Relaxed crystal structures

YHfN (R-3m), relaxed in r2SCAN:
{"group": "R-3m", "cell": {"a": 3.351, "c": 33.231}, "sites": [["Y", "6c", 0, 0, 0.2157], ["Hf", "6c", 0, 0, 0.373], ["N", "6c", 0, 0, 0.0749]]}

Y9Hf2N13 (P4/mmm), relaxed in r2SCAN:
{"group": "P4/mmm", "cell": {"a": 3.386, "c": 30.036}, "sites": [["Y", "1c", 0.5, 0.5, 0], ["Y", "2g", 0, 0, 0.0817], ["Y", "2h", 0.5, 0.5, 0.1636], ["Y", "2g", 0, 0, 0.2454], ["Y", "2h", 0.5, 0.5, 0.3288], ["Hf", "2g", 0, 0, 0.4067], ["N", "1a", 0, 0, 0], ["N", "2h", 0.5, 0.5, 0.0829], ["N", "2g", 0, 0, 0.166], ["N", "2h", 0.5, 0.5, 0.2486], ["N", "2g", 0, 0, 0.3346], ["N", "2h", 0.5, 0.5, 0.4066], ["N", "2g", 0, 0, 0.4811]]}

Y11N13 (P4/mmm), relaxed in r2SCAN:
{"group": "P4/mmm", "cell": {"a": 3.445, "c": 30.901}, "sites": [["Y", "1c", 0.5, 0.5, 0], ["Y", "2g", 0, 0, 0.0794], ["Y", "2h", 0.5, 0.5, 0.1588], ["Y", "2g", 0, 0, 0.2382], ["Y", "2h", 0.5, 0.5, 0.3177], ["Y", "2g", 0, 0, 0.3958], ["N", "1a", 0, 0, 0], ["N", "2h", 0.5, 0.5, 0.0794], ["N", "2g", 0, 0, 0.1588], ["N", "2h", 0.5, 0.5, 0.238], ["N", "2g", 0, 0, 0.3181], ["N", "2h", 0.5, 0.5, 0.3939], ["N", "2g", 0, 0, 0.4822]]}

Y6N7 (P4/mmm), relaxed in r2SCAN:
{"group": "P4/mmm", "cell": {"a": 3.431, "c": 15.735}, "sites": [["Y", "1c", 0.5, 0.5, 0], ["Y", "2g", 0, 0, 0.1875], ["Y", "2h", 0.5, 0.5, 0.3432], ["Y", "1b", 0, 0, 0.5], ["N", "2g", 0, 0, 0.0432], ["N", "2h", 0.5, 0.5, 0.1908], ["N", "2g", 0, 0, 0.3442], ["N", "1d", 0.5, 0.5, 0.5]]}

Y3Hf4N8 (R-3m), relaxed in r2SCAN:
{"group": "R-3m", "cell": {"a": 3.392, "c": 58.606}, "sites": [["Y", "3a", 0, 0, 0], ["Y", "6c", 0, 0, 0.2382], ["Hf", "6c", 0, 0, 0.3797], ["Hf", "6c", 0, 0, 0.1428], ["N", "6c", 0, 0, 0.3079], ["N", "6c", 0, 0, 0.0659], ["N", "6c", 0, 0, 0.4477], ["N", "6c", 0, 0, 0.1816]]}

Hf11N12 (P-3m1), relaxed in r2SCAN:
{"group": "P-3m1", "cell": {"a": 3.259, "c": 29.379}, "sites": [["Hf", "1a", 0, 0, 0], ["Hf", "2d", "2/3", "1/3", 0.0877], ["Hf", "2d", "1/3", "2/3", 0.1752], ["Hf", "2c", 0, 0, 0.2624], ["Hf", "2d", "2/3", "1/3", 0.3512], ["Hf", "2d", "1/3", "2/3", 0.4485], ["N", "2d", "1/3", "2/3", 0.0437], ["N", "2c", 0, 0, 0.1314], ["N", "2d", "2/3", "1/3", 0.2188], ["N", "2d", "1/3", "2/3", 0.3075], ["N", "2c", 0, 0, 0.3911], ["N", "2d", "2/3", "1/3", 0.4697]]}

Hf11N12 (P-3m1), relaxed in PBEsol:
{"group": "P-3m1", "cell": {"a": 3.243, "c": 29.175}, "sites": [["Hf", "1a", 0, 0, 0], ["Hf", "2d", "2/3", "1/3", 0.0877], ["Hf", "2d", "1/3", "2/3", 0.1754], ["Hf", "2c", 0, 0, 0.2629], ["Hf", "2d", "2/3", "1/3", 0.3515], ["Hf", "2d", "1/3", "2/3", 0.4484], ["N", "2d", "1/3", "2/3", 0.0438], ["N", "2c", 0, 0, 0.1316], ["N", "2d", "2/3", "1/3", 0.219], ["N", "2d", "1/3", "2/3", 0.3077], ["N", "2c", 0, 0, 0.3917], ["N", "2d", "2/3", "1/3", 0.4704]]}

HfN (P63/mmc), relaxed in PBEsol:
{"group": "P6_3/mmc", "cell": {"a": 3.148, "c": 10.829}, "sites": [["Hf", "4f", "1/3", "2/3", 0.1167], ["N", "2a", 0, 0, 0], ["N", "2d", "1/3", "2/3", 0.75]]}

YHf2N3 (P63mc), relaxed in PBEsol:
{"group": "P6_3mc", "cell": {"a": 3.233, "c": 16.175}, "sites": [["Hf", "2a", 0, 0, 0], ["N", "2b", "1/3", "2/3", 0.0853], ["Hf", "2b", "2/3", "1/3", 0.1595], ["N", "2a", 0, 0, 0.2377], ["Y", "2b", "1/3", "2/3", 0.332], ["N", "2b", "2/3", "1/3", 0.4193]]}

Y10Hf13N24 (P-3m1), relaxed in r2SCAN:
{"group": "P-3m1", "cell": {"a": 3.311, "c": 63.208}, "sites": [["Hf", "1a", 0, 0, 0], ["N", "2d", "1/3", "2/3", 0.0195], ["Y", "2d", "2/3", "1/3", 0.0432], ["N", "2c", 0, 0, 0.0669], ["Hf", "2d", "1/3", "2/3", 0.0864], ["N", "2d", "2/3", "1/3", 0.1058], ["Y", "2c", 0, 0, 0.1295], ["N", "2d", "1/3", "2/3", 0.1533], ["Hf", "2d", "2/3", "1/3", 0.1727], ["N", "2c", 0, 0, 0.1921], ["Y", "2d", "1/3", "2/3", 0.2159], ["N", "2d", "2/3", "1/3", 0.2396], ["Hf", "2c", 0, 0, 0.259], ["N", "2d", "1/3", "2/3", 0.2785], ["Y", "2d", "2/3", "1/3", 0.3021], ["N", "2c", 0, 0, 0.3259], ["Hf", "2d", "1/3", "2/3", 0.3454], ["N", "2d", "2/3", "1/3", 0.3647], ["Y", "2c", 0, 0, 0.3883], ["N", "2d", "1/3", "2/3", 0.4126], ["Hf", "2d", "2/3", "1/3", 0.432], ["N", "2c", 0, 0, 0.4503], ["Hf", "2d", "1/3", "2/3", 0.4769], ["N", "2d", "2/3", "1/3", 0.4861]]}

Y13Hf16N30 (P-3m1), relaxed in r2SCAN:
{"group": "P-3m1", "cell": {"a": 3.308, "c": 79.627}, "sites": [["Y", "1a", 0, 0, 0], ["N", "2d", "1/3", "2/3", 0.0189], ["Hf", "2d", "2/3", "1/3", 0.0343], ["N", "2c", 0, 0, 0.0497], ["Y", "2d", "1/3", "2/3", 0.0686], ["N", "2d", "2/3", "1/3", 0.0874], ["Hf", "2c", 0, 0, 0.1029], ["N", "2d", "1/3", "2/3", 0.1183], ["Y", "2d", "2/3", "1/3", 0.1371], ["N", "2c", 0, 0, 0.156], ["Hf", "2d", "1/3", "2/3", 0.1714], ["N", "2d", "2/3", "1/3", 0.1869], ["Y", "2c", 0, 0, 0.2058], ["N", "2d", "1/3", "2/3", 0.2246], ["Hf", "2d", "2/3", "1/3", 0.24], ["N", "2c", 0, 0, 0.2555], ["Y", "2d", "1/3", "2/3", 0.2742], ["N", "2d", "2/3", "1/3", 0.2931], ["Hf", "2c", 0, 0, 0.3086], ["N", "2d", "1/3", "2/3", 0.324], ["Y", "2d", "2/3", "1/3", 0.3429], ["N", "2c", 0, 0, 0.3617], ["Hf", "2d", "1/3", "2/3", 0.3772], ["N", "2d", "2/3", "1/3", 0.3926], ["Y", "2c", 0, 0, 0.4113], ["N", "2d", "1/3", "2/3", 0.4305], ["Hf", "2d", "2/3", "1/3", 0.446], ["N", "2c", 0, 0, 0.4605], ["Hf", "2d", "1/3", "2/3", 0.4817], ["N", "2d", "2/3", "1/3", 0.489]]}

Y12Hf15N28 (R-3m), relaxed in PBEsol:
{"group": "R-3m", "cell": {"a": 3.288, "c": 220.881}, "sites": [["Hf", "3a", 0, 0, 0], ["N", "6c", 0, 0, 0.3389], ["Y", "6c", 0, 0, 0.679], ["N", "6c", 0, 0, 0.019], ["Hf", "6c", 0, 0, 0.3579], ["N", "6c", 0, 0, 0.6968], ["Y", "6c", 0, 0, 0.0368], ["N", "6c", 0, 0, 0.3769], ["Hf", "6c", 0, 0, 0.7158], ["N", "6c", 0, 0, 0.0546], ["Y", "6c", 0, 0, 0.3947], ["N", "6c", 0, 0, 0.7347], ["Hf", "6c", 0, 0, 0.0736], ["N", "6c", 0, 0, 0.4125], ["Y", "6c", 0, 0, 0.7525], ["N", "6c", 0, 0, 0.0926], ["Hf", "6c", 0, 0, 0.4315], ["N", "6c", 0, 0, 0.7704], ["Y", "6c", 0, 0, 0.1105], ["N", "6c", 0, 0, 0.4505], ["Hf", "6c", 0, 0, 0.7894], ["N", "6c", 0, 0, 0.1283], ["Y", "6c", 0, 0, 0.4683], ["N", "6c", 0, 0, 0.8085], ["Hf", "6c", 0, 0, 0.1474], ["N", "6c", 0, 0, 0.4859], ["Hf", "6c", 0, 0, 0.8267], ["N", "6c", 0, 0, 0.1628]]}

Y12Hf15N28 (R-3m), relaxed in r2SCAN:
{"group": "R-3m", "cell": {"a": 3.309, "c": 222.482}, "sites": [["Hf", "3a", 0, 0, 0], ["N", "6c", 0, 0, 0.3389], ["Y", "6c", 0, 0, 0.679], ["N", "6c", 0, 0, 0.019], ["Hf", "6c", 0, 0, 0.3579], ["N", "6c", 0, 0, 0.6967], ["Y", "6c", 0, 0, 0.0368], ["N", "6c", 0, 0, 0.3769], ["Hf", "6c", 0, 0, 0.7158], ["N", "6c", 0, 0, 0.0546], ["Y", "6c", 0, 0, 0.3947], ["N", "6c", 0, 0, 0.7348], ["Hf", "6c", 0, 0, 0.0736], ["N", "6c", 0, 0, 0.4125], ["Y", "6c", 0, 0, 0.7525], ["N", "6c", 0, 0, 0.0926], ["Hf", "6c", 0, 0, 0.4315], ["N", "6c", 0, 0, 0.7703], ["Y", "6c", 0, 0, 0.1104], ["N", "6c", 0, 0, 0.4505], ["Hf", "6c", 0, 0, 0.7894], ["N", "6c", 0, 0, 0.1282], ["Y", "6c", 0, 0, 0.4683], ["N", "6c", 0, 0, 0.8085], ["Hf", "6c", 0, 0, 0.1473], ["N", "6c", 0, 0, 0.4859], ["Hf", "6c", 0, 0, 0.8268], ["N", "6c", 0, 0, 0.1627]]}

Y12Hf15N28 (R-3), relaxed in r2SCAN:
{"group": "R-3", "cell": {"a": 8.678, "c": 32.757}, "sites": [["Y", "18f", 0.1404, 0.4201, 0.0002], ["Y", "18f", 0.1416, 0.4272, 0.5001], ["Hf", "3b", 0, 0, 0.5], ["Hf", "6c", 0, 0, 0.2502], ["Hf", "18f", 0.1463, 0.4295, 0.2491], ["Hf", "18f", 0.852, 0.5663, 0.2509], ["N", "6c", 0, 0, 0.1209], ["N", "18f", 0.1499, 0.436, 0.123], ["N", "18f", 0.8564, 0.5701, 0.121], ["N", "6c", 0, 0, 0.379], ["N", "18f", 0.1415, 0.4279, 0.3788], ["N", "18f", 0.863, 0.5777, 0.3816]]}

Y12Hf15N28 (R3m), relaxed in r2SCAN:
{"group": "R3m", "cell": {"a": 6.571, "c": 56.898}, "sites": [["Hf", "9b", 0.4973, 0.5027, 0], ["N", "3a", 0, 0, 0.3563], ["N", "9b", 0.4912, 0.5088, 0.3579], ["Hf", "3a", 0, 0, 0.7134], ["Hf", "9b", 0.4964, 0.5036, 0.7115], ["N", "3a", 0, 0, 0.0668], ["N", "9b", 0.4983, 0.5017, 0.0674], ["Y", "3a", 0, 0, 0.427], ["Y", "9b", 0.5003, 0.4997, 0.4272], ["N", "3a", 0, 0, 0.7869], ["N", "9b", 0.5001, 0.4999, 0.7868], ["Hf", "3a", 0, 0, 0.142], ["Hf", "9b", 0.4999, 0.5001, 0.1419], ["N", "3a", 0, 0, 0.497], ["N", "9b", 0.5001, 0.4999, 0.4969], ["Y", "3a", 0, 0, 0.8566], ["Y", "9b", 0.5, 0.5, 0.8568], ["N", "3a", 0, 0, 0.2165], ["N", "9b", 0.5002, 0.4998, 0.2166], ["Hf", "3a", 0, 0, 0.5718], ["Hf", "9b", 0.4994, 0.5006, 0.5715], ["N", "3a", 0, 0, 0.9269], ["N", "9b", 0.5016, 0.4984, 0.9265], ["Y", "3a", 0, 0, 0.2853], ["Y", "9b", 0.5028, 0.4972, 0.2877], ["N", "3a", 0, 0, 0.646], ["N", "9b", 0.5117, 0.4883, 0.6448]]}

Y11Hf16N28 (R-3m), relaxed in r2SCAN:
{"group": "R-3m", "cell": {"a": 6.542, "c": 57.212}, "sites": [["Y", "6c", 0, 0, 0.0707], ["Y", "9d", 0.5, 0, 0.5], ["Y", "18h", 0.1663, 0.8337, 0.4039], ["Hf", "6c", 0, 0, 0.2151], ["Hf", "6c", 0, 0, 0.3561], ["Hf", "18h", 0.1636, 0.8364, 0.5472], ["Hf", "18h", 0.1666, 0.8334, 0.9771], ["N", "3a", 0, 0, 0], ["N", "6c", 0, 0, 0.1407], ["N", "6c", 0, 0, 0.2892], ["N", "6c", 0, 0, 0.4305], ["N", "9e", 0.5, 0, 0], ["N", "18h", 0.161, 0.839, 0.1943], ["N", "18h", 0.1654, 0.8346, 0.9033], ["N", "18h", 0.1664, 0.8336, 0.0442]]}
